Relaxed surfaces of CaCdW2O8 (I-4)

Miller indices refer to the conventional cell with roughly a = 5.3 Å, c = 11.3 Å. A slab's termination, or an adsorbate's site, needn't be the most stable one. Unless it was free, the lattice is the bulk crystal's, which may come from another functional.

A (001) slab with H added as an adsorbate (2 Ca, 2 Cd, 1 H, 16 O and 4 W atoms), relaxed in r2SCAN with the first 16 atoms held:
25
Lattice="5.213 0 0 0 5.213 0 0 0 25.3999" pbc="T T F"
O 0.874 1.147 6.322
O 4.339 4.066 6.322
W 0 0 7.331
Ca 2.606 2.606 7.323
O 3.919 0.919 8.225
O 1.294 4.294 8.225
O 1.244 1.727 9.094
O 3.969 3.486 9.094
Cd 2.606 0 10.048
W 0 2.606 10.048
O 4.392 1.349 11.022
O 0.821 3.864 11.022
O 1.8 1.342 11.878
O 3.413 3.871 11.878
Ca 0 0 12.857
W 2.606 2.606 12.857
O 3.854 1.758 13.795
O 1.478 3.547 13.932
O 1.233 0.852 14.729
O 3.949 4.32 14.822
W 2.434 4.981 15.529
Cd 5.14 2.501 15.684
O 3.259 1.131 16.636
O 1.657 3.799 16.615
H 2.675 1.852 16.931

A (001) slab with H added as an adsorbate (2 Ca, 2 Cd, 1 H, 16 O and 4 W atoms, net moment 1 μB), relaxed in r2SCAN with the first 16 atoms held:
25
Lattice="5.213 0 0 0 5.213 0 0 0 25.3999" pbc="T T F"
O 3.523 1.147 6.293
O 1.69 4.066 6.293
W 2.606 0 7.269
Cd 0 2.606 7.341
O 1.324 0.938 8.173
O 3.889 4.275 8.173
O 3.849 1.729 9.093
O 1.364 3.484 9.093
Ca 0 0 10.043
W 2.606 2.606 10.043
O 1.8 1.342 11.022
O 3.413 3.871 11.022
O 4.392 1.349 11.878
O 0.821 3.864 11.878
Cd 2.606 0 12.852
W 0 2.606 12.852
O 1.322 1.806 13.71
O 4.123 3.63 13.929
O 3.981 0.975 14.555
O 1.476 4.383 14.801
Ca 2.585 2.533 15.513
W 5.026 4.948 15.453
O 0.813 1.103 16.529
O 4.368 3.764 16.6
H 0.235 1.711 17.009

A (001) slab with H added as an adsorbate (2 Ca, 2 Cd, 1 H, 16 O and 4 W atoms, net moment 0.9 μB), relaxed in r2SCAN with the first 16 atoms held:
25
Lattice="5.213 0 0 0 5.213 0 0 0 25.3999" pbc="T T F"
O 3.523 1.147 6.293
O 1.69 4.066 6.293
W 2.606 0 7.269
Cd 0 2.606 7.341
O 1.324 0.938 8.173
O 3.889 4.275 8.173
O 3.849 1.729 9.093
O 1.364 3.484 9.093
Ca 0 0 10.043
W 2.606 2.606 10.043
O 1.8 1.342 11.022
O 3.413 3.871 11.022
O 4.392 1.349 11.878
O 0.821 3.864 11.878
Cd 2.606 0 12.852
W 0 2.606 12.852
O 3.975 3.471 13.804
O 1.097 1.567 13.886
O 1.339 4.18 14.588
O 3.791 0.898 14.719
W 0.095 0.108 15.337
Ca 2.568 2.582 15.576
O 1.015 1.11 16.535
O 4.403 4.004 16.527
H 4.528 4.209 17.459

A (001) slab with H added as an adsorbate (2 Ca, 2 Cd, 1 H, 16 O and 4 W atoms), relaxed in r2SCAN with the first 16 atoms held:
25
Lattice="5.213 0 0 0 5.213 0 0 0 25.3999" pbc="T T F"
O 0.874 1.147 6.322
O 4.339 4.066 6.322
W 0 0 7.331
Ca 2.606 2.606 7.323
O 3.919 0.919 8.225
O 1.294 4.294 8.225
O 1.244 1.727 9.094
O 3.969 3.486 9.094
Cd 2.606 0 10.048
W 0 2.606 10.048
O 4.392 1.349 11.022
O 0.821 3.864 11.022
O 1.8 1.342 11.878
O 3.413 3.871 11.878
Ca 0 0 12.857
W 2.606 2.606 12.857
O 1.414 3.484 13.837
O 3.683 1.658 13.955
O 4.212 4.408 14.859
O 1.268 0.938 15
H 0.559 0.383 15.385
W 2.985 0.224 15.703
Cd 0.319 2.92 16.035
O 3.905 1.349 16.702
O 2.137 4.302 16.749

A (001) slab (2 Ca, 2 Cd, 16 O and 4 W atoms), relaxed in HSE06+D4 with the first 16 atoms held:
24
Lattice="5.213 0 0 0 5.213 0 0 0 25.3999" pbc="T T F"
O 0.874 1.147 6.322
O 4.339 4.066 6.322
W 0 0 7.331
Ca 2.606 2.606 7.323
O 3.919 0.919 8.225
O 1.294 4.294 8.225
O 1.244 1.727 9.094
O 3.969 3.486 9.094
Cd 2.606 0 10.048
W 0 2.606 10.048
O 4.392 1.349 11.022
O 0.821 3.864 11.022
O 1.8 1.342 11.878
O 3.413 3.871 11.878
Ca 0 0 12.857
W 2.606 2.606 12.857
O 3.846 1.732 13.796
O 1.367 3.481 13.796
O 1.331 0.937 14.71
O 3.882 4.275 14.71
Cd 0 2.606 15.522
W 2.606 0 15.608
O 3.519 1.137 16.58
O 1.694 4.076 16.58
